Relaxed structures from a DFT study of Mn on Ga's site at the As core of the 30° Shockley partial in GaAs (F-43m)

They can include metastable forms and reference structures, such as a clean host or a free molecule. Learned potentials proposed many of the starting structures, and made any amorphous part.

The defect in the dipole's cell (As288Ga287Mn, charge -3, net moment 5 μB), relaxed in r2SCAN:
576
Lattice="21.4436 -19.6645 0.9696 20.3312 19.6645 -0.8532 0 0 16.0337" pbc="T T T"
As 12.492 9.401 -0.357
Ga 28.729 10.239 -0.284
As 17.196 6.131 -0.185
As 24.154 6.127 -0.151
Ga 19.513 6.942 -0.151
Ga 26.459 6.946 -0.204
As 19.489 9.395 -0.161
As 26.431 9.394 -0.206
Ga 14.824 10.211 -0.231
Ga 21.806 10.212 -0.153
As 14.85 12.674 -0.203
Ga 17.255 3.677 -0.123
Ga 24.217 3.676 -0.099
As 21.809 12.662 -0.114
Ga 17.182 13.486 -0.127
Ga 24.122 13.486 -0.138
As 24.146 15.929 -0.058
As 17.241 15.941 -0.04
Ga 19.573 16.774 -0.01
As 13.002 -0.465 0.07
Ga 12.988 -2.924 0.247
Ga 26.856 -2.857 0.237
As 29.293 -6.936 0.406
Ga 10.741 -6.314 0.434
As 10.766 -3.919 0.429
As 31.639 -3.582 0.396
Ga 31.62 -6.066 0.497
As 8.397 -6.999 0.604
Ga 6.114 -2.876 0.733
Ga 33.996 -2.804 0.864
As 6.237 -0.461 1.046
Ga 3.996 0.387 1.009
As 41.184 -0.427 1.112
Ga 38.911 0.413 1.167
As 4.255 2.854 1.247
As 34.156 -0.362 1.283
Ga 6.64 3.628 1.389
As 6.651 6.112 1.409
Ga 34.489 3.75 1.509
As 34.529 6.191 1.537
Ga 8.989 6.92 1.573
Ga 11.326 10.254 1.62
As 9.635 -0.634 1.692
As 11.426 2.78 1.71
As 32.188 2.999 1.677
As 13.69 6.124 1.723
Ga 29.91 7.003 1.672
As 29.897 9.436 1.692
Ga 13.727 3.657 1.797
As 27.623 6.138 1.792
Ga 16.011 6.941 1.805
As 15.999 9.401 1.786
As 22.968 9.396 1.846
Ga 18.323 10.213 1.841
Ga 25.279 10.221 1.808
As 25.279 12.666 1.844
As 18.439 2.858 1.904
As 25.38 2.858 1.911
Ga 20.745 3.675 1.916
Ga 27.677 3.684 1.851
As 20.684 6.128 1.861
Ga 22.995 6.945 1.854
As 18.336 12.669 1.879
Ga 20.658 13.489 1.9
As 23.218 -0.419 2.047
As 30.037 -0.405 1.955
Ga 11.807 0.335 2.019
Ga 18.601 0.407 2.044
Ga 25.515 0.406 2.01
As 20.7 15.942 1.985
Ga 23.019 16.781 1.97
As 16.324 -0.42 2.062
As 18.727 -16.788 2.217
Ga 21.048 -15.964 2.194
As 21.044 -3.686 2.184
Ga 16.418 -2.873 2.187
Ga 23.354 -2.871 2.19
As 21.111 -13.505 2.262
Ga 16.503 -12.669 2.314
Ga 23.439 -12.693 2.282
As 16.506 -10.22 2.33
As 23.454 -10.232 2.299
Ga 18.815 -9.406 2.29
As 18.792 -6.954 2.266
As 25.768 -6.961 2.313
Ga 14.168 -6.163 2.322
Ga 21.103 -6.14 2.255
As 14.137 -3.716 2.26
As 28.048 -3.678 2.286
Ga 30.368 -2.819 2.322
Ga 11.892 -9.462 2.442
Ga 25.781 -9.422 2.351
As 11.888 -7.039 2.442
Ga 28.092 -6.136 2.383
Ga 9.601 -2.997 2.37
Ga 32.164 0.658 2.378
As 30.451 -10.261 2.49
As 32.79 -6.932 2.537
Ga 7.252 -6.148 2.631
As 7.263 -3.716 2.701
Ga 35.132 -6.149 2.76
As 35.184 -3.69 2.847
Ga 37.541 -2.889 2.945
As 2.789 -0.422 2.98
Ga 0.526 0.414 3.035
Mn 7.694 0.268 3.113
As 37.775 -0.436 3.158
Ga 35.498 0.367 3.252
As 7.841 2.796 3.386
As 35.614 2.856 3.464
Ga 10.163 3.601 3.64
As 10.185 6.09 3.6
Ga 33.382 6.999 3.563
Ga 31.083 3.854 3.692
As 31.052 6.268 3.681
Ga 12.498 6.943 3.701
As 12.501 9.418 3.651
Ga 28.741 10.241 3.717
As 14.937 2.853 3.839
As 28.84 2.866 3.844
As 17.193 6.128 3.825
Ga 26.465 6.958 3.802
As 19.49 9.394 3.847
As 26.437 9.405 3.8
Ga 14.828 10.227 3.778
As 14.847 12.689 3.809
As 21.916 2.856 3.933
Ga 17.248 3.672 3.887
Ga 24.216 3.676 3.909
As 24.16 6.129 3.856
Ga 19.51 6.941 3.858
Ga 21.806 10.213 3.854
As 21.812 12.664 3.891
Ga 17.179 13.493 3.887
Ga 24.126 13.492 3.862
As 24.157 15.935 3.938
Ga 15.122 0.401 4.032
Ga 22.053 0.403 4.042
Ga 28.909 0.386 3.981
As 17.23 15.947 3.982
Ga 19.561 16.779 4.007
As 12.855 -0.44 4.101
As 19.761 -0.415 4.061
As 26.625 -0.419 4.057
As 22.187 -16.788 4.19
Ga 17.579 -15.965 4.239
Ga 24.537 -15.977 4.216
As 17.576 -3.687 4.203
As 24.53 -3.692 4.22
Ga 12.952 -2.892 4.245
Ga 19.874 -2.867 4.177
As 17.643 -13.505 4.302
As 24.595 -13.511 4.286
Ga 19.957 -12.687 4.273
As 19.97 -10.229 4.294
Ga 15.351 -9.405 4.345
Ga 22.288 -9.415 4.298
As 15.328 -6.959 4.327
As 22.268 -6.959 4.271
Ga 17.629 -6.138 4.27
Ga 24.588 -6.147 4.3
Ga 26.846 -2.864 4.254
Ga 26.937 -12.711 4.368
As 13.051 -10.233 4.436
As 26.956 -10.238 4.369
As 29.297 -6.936 4.413
Ga 10.714 -6.189 4.43
As 10.689 -3.762 4.41
As 31.655 -3.582 4.402
Ga 29.288 -9.415 4.469
Ga 31.626 -6.067 4.504
As 8.402 -6.988 4.601
Ga 6.12 -2.837 4.764
Ga 34.035 -2.844 4.859
Ga 32.249 0.654 4.862
As 6.163 -0.414 4.981
Ga 3.941 0.404 5.01
As 41.142 -0.422 5.149
Ga 38.861 0.411 5.213
As 4.251 2.865 5.242
As 34.368 -0.43 5.281
Ga 6.644 3.645 5.332
As 6.65 6.122 5.417
Ga 34.51 3.755 5.488
As 34.538 6.195 5.544
As 9.361 -0.545 5.642
As 32.226 2.979 5.64
Ga 8.993 6.916 5.571
Ga 11.326 10.254 5.629
As 11.411 2.793 5.702
As 13.686 6.123 5.731
Ga 29.906 7.02 5.711
As 29.894 9.453 5.714
Ga 13.715 3.654 5.808
Ga 27.669 3.692 5.83
As 27.62 6.147 5.801
Ga 16.008 6.94 5.813
As 16 9.4 5.792
Ga 18.324 10.211 5.849
Ga 25.277 10.22 5.816
As 25.273 12.664 5.848
As 30.238 -0.348 5.949
As 18.434 2.858 5.913
As 25.375 2.86 5.92
Ga 20.741 3.673 5.926
As 20.683 6.126 5.869
Ga 22.994 6.944 5.86
As 22.966 9.395 5.853
As 18.342 12.666 5.885
Ga 20.663 13.489 5.905
Ga 18.576 0.406 6.044
Ga 25.479 0.406 6.047
As 20.71 15.941 5.988
Ga 23.03 16.781 5.965
As 16.288 -0.415 6.057
As 23.192 -0.421 6.073
Ga 11.561 0.332 6.054
As 18.715 -16.789 6.229
Ga 21.039 -15.964 6.202
As 21.039 -3.687 6.199
Ga 16.395 -2.867 6.193
Ga 23.347 -2.872 6.203
As 21.109 -13.505 6.271
Ga 16.509 -12.664 6.32
Ga 23.437 -12.69 6.288
As 16.507 -10.215 6.342
As 23.457 -10.229 6.306
Ga 18.816 -9.404 6.301
As 18.789 -6.952 6.28
As 25.778 -6.953 6.32
Ga 14.155 -6.14 6.329
Ga 21.1 -6.14 6.267
As 14.108 -3.694 6.263
As 28.073 -3.659 6.29
Ga 30.398 -2.782 6.321
Ga 11.879 -9.419 6.445
Ga 25.785 -9.416 6.357
As 11.863 -6.984 6.431
Ga 28.105 -6.123 6.389
Ga 9.521 -2.842 6.404
As 30.452 -10.263 6.499
As 32.787 -6.931 6.55
Ga 7.248 -6.164 6.628
As 7.252 -3.738 6.702
Ga 35.127 -6.146 6.781
As 35.17 -3.687 6.884
Ga 37.523 -2.878 6.967
As 2.784 -0.422 6.99
Ga 7.506 0.307 6.988
Ga 0.53 0.418 7.049
As 37.696 -0.418 7.215
Ga 35.405 0.444 7.34
As 7.792 2.782 7.359
As 35.599 2.902 7.484
Ga 10.157 3.563 7.639
As 10.163 6.063 7.611
Ga 33.376 7.001 7.566
Ga 31.085 3.736 7.677
As 31.072 6.187 7.677
Ga 12.484 6.925 7.707
As 12.494 9.405 7.659
Ga 28.732 10.259 7.727
As 14.929 2.852 7.845
As 28.813 2.89 7.841
As 17.192 6.129 7.833
Ga 26.46 6.954 7.812
As 26.435 9.404 7.809
Ga 14.825 10.214 7.786
As 14.852 12.676 7.816
Ga 28.996 0.445 7.913
As 21.913 2.854 7.943
Ga 17.24 3.672 7.895
Ga 24.216 3.678 7.919
As 24.155 6.13 7.866
Ga 19.51 6.941 7.867
As 19.491 9.396 7.856
Ga 21.808 10.216 7.862
As 21.816 12.669 7.9
Ga 17.185 13.487 7.891
Ga 24.131 13.498 7.868
As 24.164 15.947 7.946
As 26.698 -0.408 8.032
Ga 15.079 0.396 8.028
As 17.245 15.942 7.98
Ga 19.578 16.775 8.012
As 12.801 -0.423 8.088
As 19.725 -0.416 8.073
Ga 22.022 0.401 8.059
As 22.19 -16.784 8.194
Ga 24.537 -15.966 8.206
As 17.556 -3.683 8.211
As 24.541 -3.686 8.225
Ga 19.858 -2.868 8.186
Ga 17.581 -15.96 8.254
As 17.644 -13.502 8.312
As 24.594 -13.504 8.294
Ga 19.959 -12.687 8.283
As 19.975 -10.229 8.301
Ga 22.293 -9.415 8.306
As 15.312 -6.952 8.333
As 22.275 -6.957 8.278
Ga 17.617 -6.135 8.279
Ga 24.595 -6.143 8.306
Ga 12.921 -2.869 8.254
Ga 26.858 -2.857 8.254
Ga 26.935 -12.702 8.37
As 13.034 -10.218 8.439
As 26.955 -10.233 8.377
Ga 15.341 -9.401 8.352
As 29.294 -6.937 8.423
Ga 10.7 -6.148 8.433
As 10.652 -3.721 8.409
As 31.64 -3.583 8.414
Ga 29.288 -9.415 8.476
Ga 31.621 -6.067 8.515
As 8.397 -6.976 8.609
Ga 6.144 -2.867 8.746
Ga 33.996 -2.806 8.883
As 6.248 -0.417 8.979
Ga 3.985 0.406 8.984
As 41.18 -0.427 9.159
Ga 38.907 0.412 9.203
As 4.237 2.867 9.243
As 34.156 -0.363 9.303
Ga 6.613 3.643 9.331
As 6.648 6.12 9.415
Ga 34.49 3.749 9.525
As 34.531 6.189 9.549
Ga 8.99 6.913 9.578
Ga 11.326 10.25 9.637
As 11.409 2.788 9.716
As 32.189 2.999 9.693
As 13.683 6.122 9.74
Ga 29.912 7.011 9.686
As 29.894 9.448 9.705
As 9.418 -0.554 9.805
Ga 13.712 3.655 9.814
As 27.625 6.144 9.807
Ga 16.006 6.939 9.822
As 15.999 9.4 9.803
Ga 25.275 10.217 9.823
As 18.425 2.855 9.921
As 25.382 2.86 9.926
Ga 20.735 3.669 9.934
Ga 27.678 3.688 9.867
As 20.678 6.123 9.878
Ga 22.99 6.942 9.871
As 22.965 9.393 9.862
Ga 18.324 10.214 9.857
As 18.343 12.671 9.896
As 25.27 12.662 9.857
Ga 20.666 13.493 9.915
As 30.038 -0.406 9.971
Ga 25.518 0.407 10.023
As 20.718 15.947 10.002
Ga 23.045 16.782 9.981
As 16.234 -0.413 10.075
As 23.221 -0.42 10.058
Ga 11.598 0.338 10.102
Ga 18.537 0.402 10.057
As 18.727 -16.789 10.236
Ga 21.048 -15.963 10.209
As 21.044 -3.688 10.198
Ga 16.377 -2.863 10.204
Ga 23.353 -2.872 10.205
As 21.112 -13.505 10.28
Ga 16.505 -12.668 10.329
Ga 23.438 -12.692 10.298
As 16.507 -10.219 10.343
As 23.455 -10.232 10.317
Ga 18.817 -9.407 10.306
As 18.792 -6.955 10.279
As 25.769 -6.96 10.33
Ga 14.143 -6.132 10.339
Ga 21.103 -6.141 10.271
As 14.083 -3.685 10.271
As 28.05 -3.679 10.302
Ga 30.369 -2.819 10.339
Ga 25.781 -9.419 10.367
As 11.84 -6.948 10.447
Ga 28.094 -6.137 10.4
Ga 32.164 0.659 10.395
As 30.451 -10.266 10.508
Ga 11.869 -9.394 10.452
Ga 9.526 -2.854 10.451
As 32.79 -6.935 10.556
Ga 7.244 -6.174 10.638
As 7.257 -3.746 10.708
Ga 35.131 -6.15 10.778
As 35.185 -3.692 10.866
Ga 37.542 -2.892 10.964
As 2.854 -0.419 11.002
Ga 7.56 0.369 11
Ga 0.568 0.411 11.066
As 37.77 -0.438 11.186
Ga 35.495 0.366 11.275
As 7.78 2.824 11.364
As 35.616 2.855 11.48
Ga 10.154 3.573 11.639
As 10.163 6.068 11.623
Ga 33.379 7.005 11.564
Ga 31.083 3.856 11.706
As 31.051 6.27 11.694
Ga 12.486 6.924 11.718
As 12.493 9.404 11.67
Ga 28.741 10.235 11.734
As 17.187 6.123 11.842
Ga 26.465 6.957 11.818
As 26.435 9.404 11.816
Ga 14.823 10.218 11.795
As 14.846 12.683 11.826
As 14.922 2.845 11.856
As 21.915 2.854 11.946
As 28.84 2.867 11.858
Ga 17.239 3.665 11.907
Ga 24.216 3.675 11.924
As 24.16 6.128 11.872
Ga 19.506 6.938 11.875
As 19.489 9.393 11.863
Ga 21.808 10.214 11.871
As 21.818 12.668 11.909
Ga 17.18 13.489 11.904
Ga 24.136 13.493 11.882
Ga 22.05 0.402 12.045
Ga 28.909 0.386 11.995
As 17.235 15.945 11.998
As 24.176 15.945 11.964
Ga 19.57 16.776 12.022
As 19.757 -0.418 12.051
As 26.626 -0.42 12.07
Ga 15.052 0.393 12.079
As 22.193 -16.788 12.206
Ga 24.536 -15.972 12.223
As 17.569 -3.688 12.203
As 24.532 -3.693 12.234
Ga 19.868 -2.869 12.185
As 12.751 -0.44 12.167
Ga 17.581 -15.966 12.257
As 17.645 -13.506 12.317
As 24.595 -13.51 12.304
Ga 19.959 -12.689 12.291
As 19.972 -10.231 12.309
Ga 22.29 -9.417 12.315
As 15.324 -6.959 12.326
As 22.27 -6.96 12.286
Ga 17.626 -6.139 12.278
Ga 24.589 -6.148 12.317
Ga 12.929 -2.884 12.29
Ga 26.847 -2.865 12.27
Ga 26.935 -12.707 12.377
As 13.046 -10.224 12.423
As 26.955 -10.236 12.385
Ga 15.349 -9.404 12.352
As 29.297 -6.938 12.431
As 31.653 -3.583 12.419
Ga 29.289 -9.417 12.486
Ga 10.683 -6.137 12.477
Ga 31.626 -6.069 12.521
As 10.636 -3.685 12.476
As 8.393 -6.993 12.62
Ga 6.168 -2.901 12.76
Ga 34.033 -2.845 12.876
Ga 32.244 0.656 12.879
As 6.346 -0.444 12.963
Ga 4.056 0.402 13.013
As 41.161 -0.424 13.164
Ga 38.873 0.412 13.23
As 34.36 -0.43 13.3
As 4.251 2.866 13.258
Ga 6.613 3.662 13.359
As 6.648 6.13 13.428
Ga 34.509 3.757 13.499
As 34.536 6.195 13.548
Ga 8.992 6.915 13.595
Ga 11.325 10.251 13.647
As 11.381 2.774 13.736
As 32.225 2.98 13.656
Ga 29.905 7.014 13.727
As 29.893 9.446 13.731
Ga 13.711 3.635 13.828
Ga 27.669 3.69 13.845
As 13.674 6.106 13.752
As 27.618 6.143 13.816
Ga 16.001 6.93 13.83
As 15.995 9.392 13.809
Ga 25.273 10.208 13.834
As 18.439 2.856 13.926
As 25.374 2.859 13.935
Ga 20.745 3.672 13.941
As 20.683 6.125 13.885
Ga 22.993 6.94 13.876
As 22.963 9.39 13.871
Ga 18.322 10.207 13.865
As 18.342 12.663 13.901
As 25.264 12.651 13.874
Ga 20.665 13.488 13.923
As 16.328 -0.425 14.043
As 30.234 -0.348 13.966
Ga 18.605 0.405 14.04
As 20.716 15.942 14.005
Ga 23.039 16.78 13.991
As 23.193 -0.422 14.078
Ga 25.479 0.405 14.058
As 18.722 -16.788 14.247
Ga 21.048 -15.966 14.224
As 21.04 -3.688 14.206
Ga 16.412 -2.877 14.204
Ga 23.348 -2.873 14.215
Ga 11.628 0.351 14.227
As 21.111 -13.506 14.289
Ga 16.508 -12.665 14.332
Ga 23.439 -12.693 14.31
As 16.507 -10.217 14.35
As 23.457 -10.231 14.325
Ga 18.816 -9.406 14.314
As 18.791 -6.954 14.288
As 25.777 -6.954 14.337
Ga 14.166 -6.164 14.339
Ga 21.1 -6.141 14.28
As 14.128 -3.718 14.266
As 28.072 -3.659 14.306
Ga 30.396 -2.782 14.337
Ga 11.885 -9.448 14.441
Ga 25.785 -9.418 14.376
As 11.876 -7.019 14.421
Ga 28.104 -6.123 14.405
As 30.451 -10.265 14.518
As 32.787 -6.934 14.566
Ga 9.542 -3.024 14.594
Ga 7.241 -6.204 14.653
As 7.234 -3.779 14.743
Ga 35.126 -6.148 14.796
As 35.169 -3.688 14.899
Ga 37.522 -2.878 14.98
As 2.857 -0.423 14.992
Ga 0.581 0.412 15.045
Ga 7.327 0.369 15.089
As 9.546 -0.642 15.219
As 37.692 -0.417 15.222
Ga 35.402 0.448 15.352
As 7.761 2.812 15.383
As 35.597 2.907 15.498
As 10.156 6.059 15.636
Ga 33.379 6.985 15.575
Ga 10.154 3.561 15.681
Ga 31.083 3.733 15.694
As 31.072 6.182 15.694
Ga 12.481 6.92 15.73
Ga 28.992 0.443 15.93
As 14.949 2.849 15.864
As 28.81 2.888 15.857
As 26.693 -0.408 16.049
Ga 15.232 0.406 16.045
As 21.916 2.854 15.958
As 19.747 -0.417 16.078
Ga 22.037 0.401 16.069
As 22.202 -16.789 16.215
Ga 24.549 -15.979 16.249
As 17.574 -3.692 16.22
As 24.538 -3.686 16.24
Ga 19.872 -2.869 16.198
Ga 17.581 -15.958 16.269
As 17.641 -13.5 16.327
As 24.598 -13.514 16.313
Ga 19.958 -12.686 16.3
As 19.972 -10.228 16.317
Ga 22.291 -9.414 16.323
As 15.325 -6.969 16.343
As 22.273 -6.956 16.294
Ga 17.627 -6.143 16.291
Ga 24.593 -6.143 16.323
Ga 26.937 -12.71 16.399
As 13.041 -10.24 16.441
As 26.955 -10.238 16.396
Ga 15.346 -9.416 16.365
Ga 29.286 -9.413 16.494
